Relaxed structures from a DFT study of a C dangling bond (backed by three Si) near the interface of Al2O3 on 4H-SiC(0001)

They can include metastable forms and reference structures, such as a clean host or a free molecule. Learned potentials proposed many of the starting structures, and made any amorphous part.

A reaction's end (Al50C75H5O81Si75, charge +1), relaxed in HSE06:
286
Lattice="11.0974 0 0 -0.4268 11.0892 0 0.2194 0.2714 24.2736" pbc="T T T"
C 8.185 0.833 0.141
C 10.358 3.147 0.215
C 7.342 3.801 0.187
C 4.316 4.5 0.174
C 6.492 6.736 0.171
C 0.474 8.288 0.151
C 0.066 0.15 0.284
C 1.323 5.32 0.339
C 3.522 7.632 0.34
C 8.697 8.972 0.254
C 5.592 9.763 0.342
C 2.606 10.568 0.321
C 5.208 1.584 0.366
C 2.241 2.404 0.373
C 9.49 6.045 0.399
Si 8.639 2.583 0.785
Si 4.778 6.25 0.784
Si 1.741 7.098 0.828
Si 6.946 8.457 0.792
Si 0.483 1.901 0.88
Si 5.641 3.345 0.863
Si 7.759 5.514 0.872
Si 0.885 9.976 0.893
Si 9.023 10.739 0.878
Si 6.541 0.412 0.955
Si 3.512 1.157 1.021
Si 2.66 4.127 0.986
Si 10.739 4.81 1.04
Si 9.949 7.762 0.97
Si 3.897 9.317 1.016
C 8.625 2.587 2.719
C 4.763 6.292 2.709
C 1.788 7.046 2.744
C 6.916 8.51 2.702
C 6.499 0.386 2.809
C 0.513 1.866 2.773
C 5.631 3.342 2.762
C 2.639 4.096 2.835
C 7.753 5.54 2.761
C 9.911 7.772 2.823
C 3.913 9.296 2.848
C 0.935 9.989 2.779
C 9.043 10.728 2.766
C 3.495 1.134 2.854
C 10.746 4.81 2.868
Si 1.774 0.625 3.428
Si 9.893 1.368 3.398
Si 6.924 2.119 3.405
Si 3.934 2.867 3.447
Si 9.024 4.304 3.419
Si 6.044 5.066 3.394
Si 3.069 5.827 3.41
Si 0.093 6.545 3.446
Si 8.185 7.268 3.393
Si 5.205 8.014 3.378
Si 2.203 8.76 3.433
Si 10.322 9.503 3.423
Si 7.345 10.226 3.405
Si 0.934 3.575 3.455
Si 4.362 10.998 3.469
C 1.778 0.616 5.309
C 9.889 1.362 5.293
C 6.906 2.103 5.294
C 3.923 2.846 5.323
C 0.933 3.57 5.327
C 9.029 4.309 5.304
C 6.043 5.062 5.286
C 3.064 5.807 5.301
C 0.084 6.534 5.32
C 8.179 7.271 5.283
C 5.199 8.01 5.276
C 2.206 8.747 5.314
C 10.319 9.497 5.303
C 7.331 10.22 5.29
C 4.347 10.977 5.332
Si 6.485 0.371 5.928
Si 3.486 1.116 5.939
Si 0.5 1.844 5.938
Si 8.605 2.588 5.933
Si 5.633 3.339 5.931
Si 2.639 4.077 5.941
Si 10.742 4.804 5.937
Si 7.751 5.547 5.921
Si 4.77 6.29 5.927
Si 9.888 7.767 5.921
Si 6.9 8.498 5.922
Si 3.919 9.24 5.934
Si 0.927 9.979 5.937
Si 9.036 10.724 5.923
Si 1.784 7.024 5.951
C 6.471 0.358 7.803
C 3.482 1.105 7.812
C 0.501 1.834 7.815
C 8.595 2.579 7.814
C 5.63 3.331 7.812
C 2.635 4.064 7.823
C 10.738 4.794 7.816
C 7.755 5.544 7.8
C 4.765 6.281 7.811
C 1.779 7.007 7.83
C 9.883 7.76 7.794
C 6.891 8.493 7.801
C 3.912 9.234 7.819
C 0.928 9.964 7.811
C 9.03 10.717 7.802
Si 11.172 0.101 8.436
Si 8.166 0.847 8.437
Si 5.196 1.598 8.424
Si 2.21 2.336 8.446
Si 10.306 3.06 8.431
Si 4.346 4.555 8.446
Si 9.459 6.039 8.441
Si 6.476 6.766 8.448
Si 0.49 8.237 8.445
Si 8.597 8.985 8.431
Si 7.332 3.833 8.458
Si 1.345 5.28 8.464
Si 3.486 7.509 8.458
Si 5.621 9.724 8.458
Si 2.628 10.468 8.451
C 8.143 0.829 10.328
C 5.19 1.599 10.292
C 2.212 2.331 10.348
C 10.29 3.033 10.303
C 4.343 4.54 10.341
C 9.468 6.041 10.312
C 6.475 6.754 10.323
C 3.473 7.503 10.349
C 0.488 8.219 10.329
C 8.586 8.981 10.302
C 2.621 10.47 10.348
C 10.745 11.167 10.318
C 7.337 3.839 10.374
C 1.335 5.254 10.37
C 5.611 9.717 10.359
Si 3.496 1.107 10.936
Si 0.49 1.812 10.897
Si 8.581 2.546 10.888
Si 5.633 3.31 10.925
Si 2.638 4.051 10.942
Si 4.776 6.276 10.945
Si 1.76 6.982 10.946
Si 9.865 7.762 10.942
Si 9.016 10.693 10.893
Si 6.429 0.355 10.968
Si 10.691 4.763 10.951
Si 7.787 5.589 11.02
Si 6.887 8.469 10.986
Si 3.904 9.229 10.954
Si 0.921 9.928 10.957
H 0.514 1.771 12.373
H 4.756 6.249 12.433
O 10.539 4.631 12.53
O 9.082 10.729 12.53
O 6.23 0.466 12.616
O 3.627 1.181 12.613
O 8.473 2.446 12.554
O 5.617 3.189 12.599
O 2.791 4.021 12.625
O 7.952 5.748 12.643
O 1.802 6.945 12.59
O 9.734 7.906 12.593
O 6.91 8.326 12.582
O 3.834 9.351 12.592
O 0.899 9.723 12.601
Al 4.042 2.859 13.529
Al 8.076 7.402 13.529
Al 4.273 10.9 13.485
Al 6.901 2.251 13.684
Al 9.359 3.978 13.66
Al 1.96 8.442 13.66
Al 10.11 9.401 13.668
Al 9.561 0.978 13.779
Al 2.549 5.289 13.987
O 10.332 2.531 14.184
O 10.429 11.038 14.459
O 7.953 0.964 14.604
O 5.072 1.8 14.608
O 7.71 3.687 14.56
O 8.656 8.862 14.604
O 2.695 10.038 14.605
O 3.918 4.265 14.747
O 2.829 6.952 14.706
O 0.432 8.713 14.727
O 1.995 1.515 14.946
Al 1.052 10.903 14.871
O 1.25 4.411 14.985
O 9.737 5.114 15.049
Al 0.703 2.657 15.121
O 7.632 6.752 15.223
O 5.115 10.429 15.156
Al 7.95 5.055 15.679
Al 6.673 11.118 15.777
Al 0.1 5.362 15.965
Al 3.78 9.499 16.033
Al 4.7 1.212 16.24
Al 8.129 8.309 16.2
Al 4.397 4.237 16.434
Al 2.783 7.036 16.459
Al 0.32 8.511 16.53
O 0.9 6.783 16.573
O 0.563 10.503 16.629
O 10.969 2.241 16.714
O 6.166 4.259 16.771
O 4.484 7.903 16.762
O 2.244 8.735 16.795
O 6.363 1.287 16.898
O 7.339 9.937 16.89
O 3.984 2.606 17.132
O 9.677 8.401 17.132
O 3.474 10.941 17.107
O 3.201 5.401 17.224
O 8.814 4.929 17.317
Al 0.241 0.753 17.574
O 0.284 4.594 17.624
Al 6.832 2.852 17.681
O 7.259 7.359 17.681
Al 10.004 3.434 17.783
Al 1.893 10.189 17.896
O 8.502 2.483 18.106
Al 5.593 7.69 18.114
Al 8.573 6.356 18.333
Al 1.84 5.023 18.361
O 1.836 0.829 18.451
Al 3.201 1.945 18.573
O 9.63 11.113 18.565
O 0.52 9 18.69
Al 7.074 10.228 18.664
O 5.523 9.36 18.86
Al 9.824 8.996 18.959
O 2.303 3.408 19.152
O 10.561 2.568 19.34
O 2.808 9.481 19.279
Al 9.136 1.342 19.443
O 6.126 3.352 19.35
O 5.215 6.369 19.418
O 9.762 7.144 19.363
O 4.521 1.049 19.525
O 7.306 0.706 19.587
O 1.734 6.335 19.564
O 8.116 9.225 19.616
Al 4.257 10.346 19.583
O 8.028 5.479 19.769
Al 6.383 5.024 19.914
Al 1.602 8.263 19.917
Al 0.959 2.831 20.178
Al 5.924 1.935 20.441
Al 9.407 6.278 20.892
Al 4.246 6.744 20.913
O 10.107 9.548 20.958
O 1.524 1.372 21.073
O 9.594 0.919 21.214
O 0.715 4.234 21.194
O 2.787 7.7 21.231
O 4.359 10.062 21.339
Al 1.605 5.886 21.401
Al 8.414 9.132 21.415
O 3.466 5.275 21.523
O 1.235 9.527 21.506
Al 10.825 11.179 21.484
O 4.482 2.466 21.637
O 0.002 6.973 21.596
O 8.238 7.345 21.727
O 5.595 7.612 21.707
O 7.248 2.255 21.782
O 6.423 5.008 21.765
O 9.282 4.715 21.99
Al 2.985 1.471 22.139
Al 2.856 9.39 22.147
O 7.067 10.173 22.058
Al 8.23 0.813 22.392
Al 5.513 9.251 22.405
Al 7.705 3.891 22.482
Al 6.829 6.652 22.514
Al -0.075 8.606 22.468
Al 4.053 4.011 22.621
Al 10.89 4.281 22.729
O 0.364 0.381 23.149
O 9.316 9.182 23.128
O 2.828 11.04 23.099
O 2.659 2.858 23.192
O 1.242 5.381 23.201
O 3.923 8.55 23.299
H 5.437 1.812 23.547
H 9.755 6.357 23.584
H 5.682 10.578 23.668

A reaction's end (Al50C75H5O81Si75, charge +1), relaxed in HSE06:
286
Lattice="11.0974 0 0 -0.4268 11.0892 0 0.2194 0.2714 24.2736" pbc="T T T"
C 8.193 0.804 0.113
C 5.162 1.35 0.18
C 10.344 3.119 0.196
C 7.333 3.765 0.184
C 4.294 4.471 0.17
C 6.494 6.679 0.197
C 0.46 8.258 0.158
C 5.607 9.628 0.237
C 0.066 0.116 0.274
C 1.306 5.291 0.339
C 3.467 7.586 0.341
C 8.68 8.933 0.259
C 2.607 10.536 0.32
C 2.227 2.388 0.356
C 9.484 6.013 0.399
Si 6.55 0.226 0.829
Si 8.633 2.531 0.778
Si 4.761 6.251 0.781
Si 1.717 7.065 0.846
Si 6.912 8.416 0.809
Si 0.466 1.869 0.865
Si 5.663 3.505 0.906
Si 7.761 5.496 0.883
Si 0.885 9.938 0.889
Si 9.02 10.698 0.863
Si 3.464 1.128 1.014
Si 2.633 4.102 0.99
Si 10.727 4.774 1.035
Si 9.937 7.736 0.969
Si 3.942 9.264 0.973
C 6.489 0.323 2.728
C 8.621 2.546 2.705
C 5.618 3.281 2.734
C 4.753 6.254 2.706
C 6.923 8.454 2.722
C 3.494 1.1 2.836
C 0.508 1.83 2.76
C 2.629 4.061 2.832
C 7.751 5.496 2.767
C 1.771 7.006 2.755
C 9.905 7.732 2.824
C 3.909 9.251 2.825
C 0.929 9.953 2.775
C 9.037 10.689 2.755
C 10.737 4.771 2.864
Si 1.766 0.585 3.418
Si 9.888 1.324 3.386
Si 6.927 2.042 3.362
Si 3.911 2.826 3.439
Si 0.922 3.538 3.45
Si 9.018 4.259 3.418
Si 6.042 5.042 3.39
Si 3.057 5.794 3.41
Si 0.082 6.507 3.449
Si 8.184 7.229 3.403
Si 5.203 7.982 3.374
Si 2.202 8.724 3.421
Si 10.316 9.464 3.417
Si 7.337 10.179 3.384
Si 4.365 10.947 3.435
C 1.775 0.58 5.298
C 9.885 1.324 5.281
C 6.898 2.055 5.26
C 3.918 2.808 5.308
C 0.927 3.532 5.32
C 9.023 4.267 5.299
C 6.036 5.017 5.274
C 3.057 5.769 5.296
C 0.075 6.495 5.32
C 8.177 7.23 5.288
C 5.193 7.97 5.271
C 2.201 8.71 5.304
C 10.313 9.46 5.297
C 7.324 10.184 5.274
C 4.344 10.939 5.307
Si 6.478 0.329 5.913
Si 3.483 1.075 5.925
Si 0.494 1.806 5.929
Si 8.597 2.545 5.918
Si 5.63 3.292 5.915
Si 2.633 4.04 5.933
Si 10.736 4.765 5.933
Si 7.749 5.507 5.916
Si 4.763 6.253 5.92
Si 1.778 6.988 5.943
Si 9.884 7.73 5.921
Si 6.896 8.461 5.915
Si 3.913 9.204 5.922
Si 0.923 9.941 5.928
Si 9.028 10.686 5.913
C 6.465 0.321 7.79
C 3.479 1.069 7.799
C 0.496 1.798 7.806
C 8.587 2.541 7.8
C 5.628 3.292 7.795
C 2.631 4.026 7.812
C 10.732 4.757 7.81
C 7.75 5.507 7.792
C 4.763 6.244 7.801
C 1.774 6.971 7.82
C 9.88 7.727 7.792
C 6.887 8.459 7.794
C 3.906 9.199 7.808
C 0.924 9.929 7.804
C 9.023 10.682 7.793
Si 8.158 0.811 8.43
Si 5.192 1.561 8.415
Si 2.206 2.298 8.437
Si 10.298 3.023 8.423
Si 7.329 3.798 8.447
Si 4.343 4.518 8.432
Si 9.454 6.006 8.434
Si 6.474 6.731 8.441
Si 3.481 7.473 8.446
Si 0.488 8.201 8.44
Si 8.592 8.953 8.426
Si 5.614 9.687 8.45
Si 2.625 10.435 8.443
Si 10.739 11.154 8.427
Si 1.341 5.245 8.453
C 8.132 0.798 10.322
C 5.187 1.568 10.282
C 2.209 2.297 10.341
C 10.282 3 10.296
C 4.341 4.505 10.323
C 9.466 6.014 10.303
C 6.474 6.722 10.317
C 3.467 7.463 10.337
C 0.49 8.182 10.326
C 8.583 8.953 10.297
C 2.621 10.441 10.341
C 10.74 11.134 10.306
C 7.335 3.812 10.36
C 1.333 5.219 10.355
C 5.6 9.678 10.35
Si 3.497 1.079 10.939
Si 0.485 1.78 10.888
Si 8.571 2.517 10.885
Si 5.633 3.281 10.91
Si 2.636 4.018 10.93
Si 10.69 4.734 10.935
Si 4.774 6.239 10.931
Si 1.759 6.939 10.944
Si 9.864 7.736 10.939
Si 3.892 9.186 10.941
Si 0.918 9.897 10.941
Si 9.01 10.668 10.888
Si 6.417 0.316 10.966
Si 7.789 5.56 11.016
Si 6.883 8.438 10.979
H 0.507 1.739 12.363
H 4.749 6.211 12.42
O 8.458 2.438 12.549
O 10.551 4.628 12.514
O 9.08 10.725 12.523
O 6.196 0.391 12.603
O 3.635 1.162 12.617
O 5.62 3.183 12.58
O 2.792 4.011 12.609
O 7.972 5.727 12.639
O 1.822 6.889 12.597
O 9.741 7.896 12.589
O 6.91 8.301 12.575
O 3.788 9.283 12.587
O 0.901 9.696 12.582
Al 4.042 2.882 13.529
Al 8.093 7.406 13.527
Al 4.25 10.845 13.462
Al 1.991 8.451 13.646
Al 6.897 2.3 13.715
Al 9.359 4.016 13.651
Al 10.133 9.411 13.66
Al 9.562 1 13.756
Al 2.547 5.351 13.935
O 10.33 2.559 14.161
O 10.451 11.065 14.424
O 7.953 0.988 14.591
O 5.122 1.895 14.62
O 7.722 3.72 14.561
O 8.674 8.877 14.593
O 2.708 10.079 14.586
O 3.922 4.324 14.718
O 2.852 7.011 14.698
O 0.453 8.735 14.721
O 2.01 1.571 14.911
O 1.257 4.463 14.947
Al 1.069 10.954 14.86
O 9.745 5.152 15.036
Al 0.709 2.708 15.085
O 5.113 10.467 15.142
O 7.633 6.778 15.217
Al 7.953 5.088 15.683
Al 6.674 11.148 15.766
Al 0.118 5.409 15.942
Al 3.786 9.548 16.039
Al 4.719 1.268 16.224
Al 8.137 8.34 16.192
Al 4.412 4.288 16.404
Al 2.802 7.084 16.453
Al 0.336 8.553 16.527
O 0.921 6.825 16.565
O 0.577 10.559 16.612
O 10.977 2.285 16.679
O 6.186 4.302 16.754
O 4.497 7.956 16.777
O 2.258 8.786 16.794
O 6.378 1.321 16.895
O 7.339 9.968 16.879
O 4.005 2.661 17.119
O 9.688 8.439 17.12
O 3.465 11.011 17.073
O 3.222 5.448 17.215
O 8.835 4.977 17.307
Al 0.248 0.809 17.557
O 0.307 4.628 17.591
Al 6.841 2.895 17.676
O 7.265 7.392 17.678
Al 10.021 3.481 17.753
Al 1.907 10.257 17.883
O 8.515 2.537 18.087
Al 5.608 7.75 18.134
Al 1.852 5.065 18.345
Al 8.585 6.395 18.33
O 1.842 0.894 18.437
O 9.639 11.16 18.544
Al 3.225 1.991 18.555
O 0.529 9.049 18.669
Al 7.082 10.285 18.655
Al 9.832 9.035 18.944
O 5.529 9.422 18.871
O 2.327 3.452 19.146
O 10.588 2.608 19.297
O 6.134 3.41 19.348
O 2.812 9.575 19.277
Al 9.156 1.397 19.42
O 9.772 7.188 19.358
O 4.54 1.096 19.521
O 5.252 6.452 19.47
O 7.324 0.772 19.568
O 1.7 6.364 19.551
O 8.126 9.266 19.587
Al 4.277 10.39 19.639
O 8.052 5.502 19.764
Al 6.397 5.084 19.921
Al 1.623 8.318 19.887
Al 0.977 2.853 20.152
Al 5.942 1.982 20.428
Al 9.418 6.315 20.888
Al 4.309 6.845 20.987
O 10.1 9.589 20.954
O 1.526 1.391 21.065
O 2.825 7.762 21.143
O 9.628 1.005 21.191
O 0.728 4.247 21.181
Al 1.601 5.914 21.375
Al 8.405 9.171 21.393
O 4.37 10.136 21.394
O 3.48 5.356 21.549
O 1.235 9.527 21.498
Al 10.823 11.209 21.467
O 4.477 2.503 21.636
O -0.003 6.981 21.609
O 8.238 7.38 21.701
O 7.251 2.311 21.782
O 6.431 5.083 21.772
O 5.615 7.765 21.797
O 9.289 4.741 21.991
O 7.121 10.289 21.988
Al 2.985 1.475 22.124
Al 2.862 9.391 22.14
Al 8.258 0.855 22.36
Al 7.71 3.946 22.459
Al 6.83 6.741 22.525
Al -0.081 8.625 22.469
Al 4.016 4.035 22.594
Al 5.573 9.466 22.561
Al 10.896 4.279 22.712
O 0.346 0.339 23.14
O 9.301 9.157 23.128
O 2.792 11.045 23.106
O 2.642 2.861 23.181
O 1.24 5.371 23.197
O 3.773 8.452 23.3
H 5.131 1.081 23.53
H 9.744 6.332 23.584
H 5.797 2.459 23.861
